Relaxed point defects in MgLi7Cd4AlGe3O16 (P1)

Each is one defect in a periodic cell, named by the atoms that it adds and removes. Nearby atoms may have rearranged, and its site needn't be the most stable one. Unless it was free, the lattice is the bulk crystal's, which may come from another functional.

One interstitial H atom (Al4Cd16Ge12HLi28Mg4O64, charge -1), loosely relaxed in r2SCAN:
129
Lattice="6.6381 -0.0069 10.2803 6.664 0.0089 -10.2831 6.6219 10.9374 -0.0079" pbc="T T T"
O 13.29 9.764 -8.534
O 11.381 7.343 -8.424
O 8.475 1.695 -8.273
Cd 6.519 0.952 -7.806
Li 8.363 3.614 -7.793
O 9.966 4.832 -7.828
Li 11.586 9.17 -7.792
Ge 9.967 6.589 -7.662
O 9.946 1.078 -5.918
O 9.975 6.807 -5.892
O 11.904 9.114 -5.87
O 8.065 3.61 -5.783
O 14.728 9.082 -5.818
O 13.305 6.205 -5.601
O 6.688 0.717 -5.536
Cd 10.004 4.619 -5.337
Li 4.917 1.788 -5.165
Mg 8.329 1.772 -5.154
Li 8.28 7.335 -5.176
Li 11.668 7.337 -5.179
Cd 9.988 9.926 -5.226
Ge 6.638 4.48 -5.149
Ge 13.309 9.892 -5.145
O 6.65 4.39 -3.383
O 13.271 4.395 -3.385
O 13.285 9.792 -3.377
O 4.679 1.827 -3.274
O 8.524 7.332 -3.264
O 11.391 7.315 -3.271
O 15.193 7.303 -3.252
O 8.504 1.789 -3.208
O 11.351 1.829 -3.233
O 9.937 4.771 -3.088
O 9.955 10.176 -3.062
O 16.604 10.19 -2.982
Li 4.961 3.609 -2.666
Li 11.568 3.629 -2.655
Al 3.306 0.945 -2.62
Cd 6.529 0.999 -2.647
Al 9.965 0.972 -2.586
Li 8.329 3.65 -2.645
Cd 6.64 6.503 -2.611
Ge 9.953 6.498 -2.634
Cd 13.284 6.507 -2.616
Li 8.353 9.177 -2.633
Li 11.555 9.161 -2.649
Li 15.001 9.161 -2.628
O 3.264 1.01 -0.86
O 9.959 6.607 -0.854
O 9.931 1.09 -0.817
O 5.332 3.615 -0.803
O 14.526 3.563 -0.823
O 16.623 6.532 -0.825
O 11.761 3.655 -0.686
O 8.076 9.079 -0.697
O 11.873 9.079 -0.724
O 14.727 9.059 -0.698
O 8.116 3.635 -0.639
O 6.699 0.689 -0.412
O 13.376 0.724 -0.377
O 6.673 6.211 -0.406
O 13.27 6.197 -0.414
Ge 13.215 4.446 -0.051
Li 4.978 7.286 -0.058
Li 8.316 7.295 -0.059
Li 11.616 7.287 -0.073
Li 14.962 7.262 -0.051
Mg 8.318 1.774 -0.03
Li 11.553 1.811 -0.03
Mg 1.762 1.857 0.034
Li 4.796 1.882 0.008
Cd 3.319 4.519 -0.048
Ge 6.639 4.465 -0.025
Cd 9.967 4.587 0.01
Ge 6.661 9.888 -0.017
Cd 9.988 9.932 0.004
Ge 13.297 9.86 -0.032
Cd 16.637 9.941 -0.036
H 3.232 3.012 0.737
O 13.299 4.326 1.725
O 6.623 4.35 1.749
O 13.276 9.75 1.736
O 8.496 1.793 1.911
O 11.325 1.84 1.876
O 8.535 7.296 1.876
O 11.377 7.274 1.863
O 15.187 7.336 1.868
O 4.707 1.75 1.956
O 16.595 10.198 2.145
O 9.934 4.741 2.22
O 9.956 10.138 2.185
Cd 6.563 0.932 2.473
Al 9.951 0.981 2.538
Li 4.915 3.583 2.495
Li 8.271 3.626 2.521
Li 11.626 3.6 2.506
Cd 6.61 6.487 2.467
Cd 13.301 6.456 2.453
Li 8.33 9.147 2.524
Li 11.577 9.125 2.512
Li 14.975 9.166 2.503
Al 3.305 0.917 2.599
Ge 9.952 6.501 2.571
O 9.923 1.111 4.302
O 9.963 6.616 4.344
O 11.868 9.076 4.446
O 14.687 9.106 4.434
O 5.223 3.602 4.461
O 8.046 3.613 4.499
O 11.883 3.615 4.451
O 6.666 0.709 4.734
O 13.297 6.194 4.676
Cd 9.994 4.504 5.032
Li 4.903 1.79 5.138
Mg 8.304 1.757 5.107
Ge 6.6 4.474 5.134
Li 8.291 7.276 5.098
Li 11.637 7.279 5.089
Cd 9.978 9.916 5.127
Ge 13.274 9.888 5.142
O 13.262 9.801 6.909
O 8.5 1.773 7.028
O 11.37 7.286 7.023
O 9.931 4.722 7.239
Li 8.273 3.62 7.607
Li 11.555 9.151 7.649
Cd 6.558 1.009 7.669
Ge 9.947 6.452 7.673
O 11.872 9.09 9.57

One interstitial H atom (Al10Cd40Ge30HLi70Mg10O160, charge +1), relaxed in r2SCAN:
321
Lattice="6.6348 10.9453 -10.2896 6.6931 -10.9276 -10.2766 -6.6316 0.0109 -15.4212" pbc="T T T"
Cd 6.559 0.995 -33.525
O 5.302 -1.823 -31.573
O 6.74 0.729 -31.28
Li 5.05 -3.615 -30.9
Cd 3.413 -0.953 -30.887
Ge 6.723 -1.04 -30.878
Li 4.95 1.825 -30.869
O 6.702 -1.132 -29.108
O 4.798 -3.613 -28.979
O 4.724 1.864 -28.964
O 3.38 -6.174 -28.659
O 3.37 -0.709 -28.706
O 3.324 4.744 -28.689
Li 4.977 -1.756 -28.358
Cd 6.57 0.989 -28.378
Ge 3.376 -4.415 -28.299
Li 1.764 -1.746 -28.342
Al 3.342 1.008 -28.303
Li 4.999 3.634 -28.333
Ge 3.333 6.492 -28.307
O 3.378 -4.297 -26.523
O 3.308 1.141 -26.534
O 3.348 6.61 -26.531
O 1.479 -1.827 -26.402
O 5.286 -1.838 -26.429
O 8.132 -1.848 -26.407
O 5.268 3.646 -26.386
O 1.443 9.085 -26.422
O 1.464 -7.296 -26.333
O 1.44 3.638 -26.324
O 6.716 0.714 -26.128
Cd 3.363 -6.342 -25.754
Li 1.717 -3.617 -25.754
Li 5.029 -3.621 -25.751
Cd 3.4 -0.96 -25.759
Cd 3.387 4.531 -25.767
Li 1.688 7.289 -25.763
Mg 1.698 -9.154 -25.74
Ge 6.706 -1.054 -25.731
Cd 10.039 -0.971 -25.738
Mg 1.691 1.785 -25.715
Li 4.944 1.818 -25.734
Mg 8.34 1.785 -25.719
O 0.035 -1.136 -23.955
O 6.688 -1.148 -23.961
O 0.025 9.805 -23.968
O 0.05 -6.53 -23.92
O 0.012 4.395 -23.91
O 6.667 4.397 -23.927
O 1.9 -9.108 -23.801
O 1.95 -3.622 -23.83
O 4.783 -3.625 -23.831
O 1.866 1.807 -23.768
O 8.519 1.811 -23.782
O 4.716 1.865 -23.83
O 1.928 7.333 -23.838
O 3.365 -0.716 -23.578
O 10.016 -0.711 -23.563
O 3.323 4.755 -23.553
O 3.366 -6.183 -23.53
Li 1.696 -7.262 -23.169
Cd 0.034 -4.392 -23.189
Cd 6.701 -4.349 -23.156
Li 1.767 -1.759 -23.224
Li 4.965 -1.765 -23.216
Li 8.417 -1.75 -23.204
Cd -0.092 0.982 -23.222
Al 3.343 0.997 -23.171
Cd 6.561 0.981 -23.243
Al 9.984 1.006 -23.162
Li 4.992 3.631 -23.189
Li 1.676 3.659 -23.179
Li 8.324 3.655 -23.183
Cd 0.024 6.536 -23.191
Ge 3.34 6.503 -23.166
Li 1.744 9.181 -23.213
Ge 3.364 -4.428 -23.144
O 3.382 -4.332 -21.369
O 3.326 1.123 -21.402
O 9.953 1.134 -21.395
O 3.348 6.613 -21.391
O -1.369 -1.864 -21.308
O 1.5 -1.86 -21.29
O 5.286 -1.846 -21.288
O 8.133 -1.847 -21.268
O 1.466 9.108 -21.277
O -1.362 -7.294 -21.237
O 1.472 -7.299 -21.189
O 5.286 -7.278 -21.175
O -1.397 3.617 -21.178
O 1.432 3.644 -21.188
O 5.259 3.645 -21.24
O 8.085 3.641 -21.199
O 0.064 -4.719 -20.984
O 6.712 -4.709 -20.961
O 6.713 0.71 -20.992
O 0.025 6.218 -20.98
O 6.675 6.225 -20.992
O 0.069 0.691 -20.942
Mg 1.723 -9.148 -20.567
Cd 3.392 -6.388 -20.566
Li -1.626 -3.655 -20.626
Li 1.728 -3.646 -20.607
Li 5.032 -3.631 -20.603
Li 8.381 -3.632 -20.6
Ge 0.061 -1.101 -20.619
Ge 6.706 -1.057 -20.592
Cd 3.402 -0.972 -20.616
Cd 10.038 -0.961 -20.607
Mg 1.713 1.788 -20.616
Li 4.952 1.813 -20.591
Mg 8.335 1.787 -20.589
Cd 3.383 4.54 -20.619
Ge 6.648 4.502 -20.551
Cd -3.279 4.554 -20.613
Li 1.696 7.305 -20.621
Li 5.001 7.308 -20.628
Ge 0.026 -6.442 -20.545
Ge 6.69 -6.426 -20.505
Li -1.717 1.802 -20.475
Ge -0.003 4.5 -20.528
O 0.046 -6.547 -18.778
O 0.039 -1.24 -18.848
O 6.684 -1.152 -18.822
O 0.009 4.4 -18.757
O 6.662 4.403 -18.783
O 4.736 -9.073 -18.657
O 6.704 -6.527 -18.741
O -1.881 -3.651 -18.707
O 1.951 -3.635 -18.684
O 4.778 -3.63 -18.685
O 8.605 -3.609 -18.679
O 1.916 1.836 -18.675
O 8.521 1.813 -18.65
O 4.738 1.857 -18.684
O 11.359 1.873 -18.69
O 1.917 7.326 -18.695
O 4.747 7.315 -18.704
O 1.899 -9.129 -18.634
O -3.307 -0.755 -18.463
O -1.878 1.807 -18.46
O 3.351 -6.194 -18.366
O 3.349 -0.715 -18.437
O 10.017 -0.71 -18.428
O 3.317 4.752 -18.405
O 3.328 10.222 -18.423
Cd 0.046 0.867 -18.219
Cd 0.035 -4.408 -18.052
Li -1.702 -1.806 -18.097
Li 1.776 -1.794 -18.067
Li 4.961 -1.77 -18.075
Li 8.414 -1.752 -18.06
Li 11.618 -1.769 -18.079
Cd 6.578 0.971 -18.095
Cd 6.657 6.535 -18.051
Li 1.725 9.179 -18.064
Li 4.927 9.163 -18.069
Al 3.357 -9.936 -17.999
Li 1.696 -7.289 -18.023
Li 5.023 -7.304 -18.021
Ge 3.365 -4.442 -17.994
Cd 6.696 -4.377 -18.028
Al -3.36 0.939 -18.026
Al 3.36 1.001 -18.033
Al 9.983 1.007 -18.027
Li 4.994 3.629 -18.047
Li -1.661 3.666 -18.036
Li 1.674 3.662 -18.035
Li 8.318 3.654 -18.044
Cd 0.014 6.549 -18.044
Ge 3.331 6.501 -18.019
O 3.3 1.129 -16.265
O 9.953 1.135 -16.258
Li -1.617 1.726 -16.308
O 3.324 -9.813 -16.234
O 3.369 -4.327 -16.221
O 10.025 -4.32 -16.23
O -1.38 -1.85 -16.165
O -3.385 1.075 -16.248
O 3.327 6.597 -16.243
O 5.287 -7.302 -16.078
O 1.477 -1.838 -16.128
O 5.277 -1.841 -16.147
O 8.13 -1.838 -16.121
O 5.247 3.632 -16.097
O 8.078 3.632 -16.057
O 5.232 9.09 -16.146
O 1.461 -7.308 -16.044
O 1.401 3.63 -16.041
O 0.047 0.709 -15.901
O -1.443 3.564 -15.93
O 0.054 -4.723 -15.844
O 6.705 -4.716 -15.826
O 6.703 0.711 -15.84
O -0.021 6.184 -15.841
O 6.662 6.21 -15.849
Cd 3.401 -6.411 -15.469
Li -1.625 -3.653 -15.487
Li 1.712 -3.64 -15.468
Li 5.025 -3.633 -15.471
Li 8.368 -3.63 -15.47
Ge 0.038 -1.058 -15.478
Cd -3.278 -1.029 -15.475
Cd 3.394 -0.969 -15.465
Mg 1.683 1.774 -15.463
Cd 3.366 4.522 -15.48
Cd 10.02 4.527 -15.485
Li 1.672 7.285 -15.476
Li 4.986 7.292 -15.483
Li 4.952 -9.129 -15.432
Ge 0.022 -6.447 -15.405
Ge 6.67 -6.441 -15.392
Ge 6.698 -1.058 -15.445
Li 4.932 1.806 -15.443
Mg 8.334 1.779 -15.444
Ge -0.021 4.479 -15.354
Ge 6.637 4.487 -15.409
H -1.904 2.319 -14.324
O 6.667 -1.15 -13.675
O 0.005 -1.129 -13.703
O 6.69 -6.54 -13.624
O -1.879 -3.627 -13.563
O 4.763 -3.62 -13.553
O 0.007 4.406 -13.586
O 6.652 4.384 -13.641
O 1.911 7.318 -13.555
O 4.74 7.301 -13.56
O 8.55 7.302 -13.559
O 4.727 -9.073 -13.53
O 1.927 -3.612 -13.545
O 8.589 -3.616 -13.549
O 1.864 1.822 -13.522
O 8.509 1.803 -13.505
O 4.702 1.855 -13.535
O -1.944 1.936 -13.429
O 3.335 -6.184 -13.259
O -3.268 -0.698 -13.307
O 3.33 -0.713 -13.289
O 3.306 4.743 -13.267
Cd 6.554 0.978 -12.956
Li 5.005 -7.304 -12.899
Li 8.345 -7.287 -12.897
Cd 0.027 -4.423 -12.909
Ge 3.345 -4.435 -12.876
Cd 6.676 -4.394 -12.913
Li -1.694 -1.787 -12.933
Li 1.742 -1.768 -12.926
Li 4.942 -1.768 -12.926
Cd -0.015 0.928 -12.932
Al -3.399 0.979 -12.865
Al 3.323 1 -12.878
Li 4.979 3.624 -12.9
Li 8.308 3.642 -12.896
Li 1.674 3.661 -12.872
Ge 3.322 6.491 -12.878
Cd 6.644 6.517 -12.909
Li 4.918 9.153 -12.933
Li -1.65 3.793 -12.767
O 3.354 -4.328 -11.1
O -3.343 1.138 -11.121
O 3.274 1.129 -11.108
O 3.329 6.591 -11.101
O 5.269 -7.301 -10.953
O -1.388 -1.831 -11.009
O 1.461 -1.827 -10.984
O 5.255 -1.832 -10.994
O 5.229 9.084 -11.003
O 1.424 3.629 -10.884
O 5.242 3.627 -10.948
O 6.714 -10.236 -10.71
O 6.696 -4.72 -10.706
O 0.033 0.722 -10.708
O 6.688 0.717 -10.698
O 6.659 6.206 -10.7
Li 4.943 -9.128 -10.305
Cd 3.389 -6.405 -10.339
Ge 6.653 -6.443 -10.267
Li 1.701 -3.635 -10.336
Li 5.011 -3.637 -10.346
Ge 0.03 -1.053 -10.302
Ge 6.682 -1.051 -10.305
Cd -3.267 -0.978 -10.296
Cd 3.372 -0.969 -10.304
Li -1.727 1.821 -10.269
Mg 1.675 1.78 -10.263
Li 4.914 1.804 -10.292
Cd 3.372 4.529 -10.316
Ge 6.63 4.483 -10.259
Li 4.983 7.289 -10.34
Ge 6.652 9.869 -10.319
O 0.008 -1.14 -8.535
O 1.924 -3.614 -8.412
O 4.757 -3.635 -8.426
O 4.692 1.851 -8.38
O 4.744 7.301 -8.415
O 1.852 1.797 -8.324
O 3.327 -6.191 -8.126
O 3.338 -0.723 -8.118
O 3.311 4.743 -8.101
Li 4.999 -7.304 -7.764
Li 1.729 -1.768 -7.78
Li 4.945 -1.786 -7.808
Cd -0.115 0.974 -7.791
Ge 3.336 -4.443 -7.742
Al 3.321 0.991 -7.705
Li 1.663 3.649 -7.734
Li 4.976 3.615 -7.729
Ge 3.325 6.497 -7.729
O 3.347 -4.341 -5.965
O 3.307 1.117 -5.929
O 1.443 -1.867 -5.846
O 1.422 3.626 -5.752
O 0.038 0.694 -5.548
Li 1.69 -3.663 -5.192
Ge 0.02 -1.079 -5.16
Cd 3.368 -1.02 -5.224
Mg 1.663 1.766 -5.164
O 0.005 -1.166 -3.391
O 1.855 1.791 -3.225
Li 1.72 -1.799 -2.653
Cd -0.125 0.962 -2.688
